Relaxed surfaces of TeS2Zn3 (Cmc21)

Miller indices refer to the conventional cell with roughly a = 12.0 Å, b = 6.9 Å, c = 6.5 Å. A slab's termination, or an adsorbate's site, needn't be the most stable one. Unless it was free, the lattice is the bulk crystal's, which may come from another functional.

A (110) slab with H added as an adsorbate (1 H, 8 S, 4 Te and 12 Zn atoms, net moment 1 μB), relaxed in r2SCAN with the first 16 atoms held:
25
Lattice="6.52 0 0 0 6.8844 0 0 0 24.1982" pbc="T T F"
Te 6.518 3.026 5.644
S 3.244 0.536 5.857
Zn 1.078 0.834 6.396
Zn 4.15 2.513 6.482
Zn 4.104 6.257 7.653
S 6.473 6.318 7.828
Zn 0.836 4.109 7.89
S 3.232 4.077 7.93
Zn 0.575 0.715 9.704
Te 3.2 0.635 9.808
S 6.478 2.985 9.804
Zn 4.116 3.107 9.91
Zn 0.856 3.858 11.789
S 3.218 3.98 11.894
Te 6.46 6.33 11.89
Zn 3.835 6.25 11.994
S 6.503 2.866 13.746
Zn 4.116 2.844 13.763
S 3.2 0.657 13.862
Zn 0.833 0.674 14.046
Zn 4.343 6.226 15.326
Zn 0.259 4.221 15.642
S 6.506 6.488 15.888
Te 3.308 3.975 16.032
H 5.474 3.62 16.562

A (110) slab with H added as an adsorbate (1 H, 8 S, 4 Te and 12 Zn atoms, net moment 1 μB), relaxed in r2SCAN with the first 16 atoms held:
25
Lattice="6.52 0 0 0 6.8844 0 0 0 24.1982" pbc="T T F"
Te 6.518 3.026 5.644
S 3.244 0.536 5.857
Zn 1.078 0.834 6.396
Zn 4.15 2.513 6.482
Zn 4.104 6.257 7.653
S 6.473 6.318 7.828
Zn 0.836 4.109 7.89
S 3.232 4.077 7.93
Zn 0.575 0.715 9.704
Te 3.2 0.635 9.808
S 6.478 2.985 9.804
Zn 4.116 3.107 9.91
Zn 0.856 3.858 11.789
S 3.218 3.98 11.894
Te 6.46 6.33 11.89
Zn 3.835 6.25 11.994
H 5.012 5.468 13.506
S 3.186 0.707 13.835
Zn 4.099 2.885 13.837
S 6.499 2.914 13.772
Zn 0.862 0.755 14.092
Zn 4.415 6.047 15.092
Zn 0.918 4.487 15.232
S 0 6.459 15.857
Te 3.27 3.958 16.078

A (110) slab with H added as an adsorbate (1 H, 8 S, 4 Te and 12 Zn atoms), relaxed in r2SCAN with the first 16 atoms held:
25
Lattice="6.52 0 0 0 6.8844 0 0 0 24.1982" pbc="T T F"
Te 6.518 3.026 5.644
S 3.244 0.536 5.857
Zn 1.078 0.834 6.396
Zn 4.15 2.513 6.482
Zn 4.104 6.257 7.653
S 6.473 6.318 7.828
Zn 0.836 4.109 7.89
S 3.232 4.077 7.93
Zn 0.575 0.715 9.704
Te 3.2 0.635 9.808
S 6.478 2.985 9.804
Zn 4.116 3.107 9.91
Zn 0.856 3.858 11.789
S 3.218 3.98 11.894
Te 6.46 6.33 11.89
Zn 3.835 6.25 11.994
Zn 4.054 2.884 13.845
S 6.481 2.895 13.762
S 3.255 0.65 13.86
Zn 0.959 0.785 13.892
Zn 1.031 4.313 15.204
S 6.455 6.334 15.611
Zn 3.828 6.574 16.031
Te 3.31 3.878 16.179
H 0.597 6.697 16.728

A (110) slab with H added as an adsorbate (1 H, 8 S, 4 Te and 12 Zn atoms, net moment 1 μB), relaxed in r2SCAN with the first 16 atoms held:
25
Lattice="6.52 0 0 0 6.8844 0 0 0 24.1982" pbc="T T F"
Te 6.518 3.026 5.644
S 3.244 0.536 5.857
Zn 1.078 0.834 6.396
Zn 4.15 2.513 6.482
Zn 4.104 6.257 7.653
S 6.473 6.318 7.828
Zn 0.836 4.109 7.89
S 3.232 4.077 7.93
Zn 0.575 0.715 9.704
Te 3.2 0.635 9.808
S 6.478 2.985 9.804
Zn 4.116 3.107 9.91
Zn 0.856 3.858 11.789
S 3.218 3.98 11.894
Te 6.46 6.33 11.89
Zn 3.835 6.25 11.994
S 6.393 2.914 13.7
Zn 4.022 2.833 13.812
S 3.261 0.583 13.887
Zn 0.903 0.812 13.953
H 0.372 0.152 15.429
Zn 0.645 4.27 15.378
Zn 4.101 6.001 15.434
Te 3.044 3.766 16.073
S 6.106 5.953 16.448

A (110) slab (8 S, 4 Te and 12 Zn atoms), relaxed in r2SCAN with the first 16 atoms held:
24
Lattice="6.52 0 0 0 6.8844 0 0 0 24.1982" pbc="T T F"
Te 6.518 3.026 5.644
S 3.244 0.536 5.857
Zn 1.078 0.834 6.396
Zn 4.15 2.513 6.482
Zn 4.104 6.257 7.653
S 6.473 6.318 7.828
Zn 0.836 4.109 7.89
S 3.232 4.077 7.93
Zn 0.575 0.715 9.704
Te 3.2 0.635 9.808
S 6.478 2.985 9.804
Zn 4.116 3.107 9.91
Zn 0.856 3.858 11.789
S 3.218 3.98 11.894
Te 6.46 6.33 11.89
Zn 3.835 6.25 11.994
Zn 4.09 2.853 13.815
S 6.484 2.883 13.771
S 3.205 0.646 13.871
Zn 0.837 0.702 14.047
Zn 0.872 4.441 15.227
Zn 4.323 6.127 15.305
S 6.49 6.424 15.843
Te 3.241 3.936 16.058
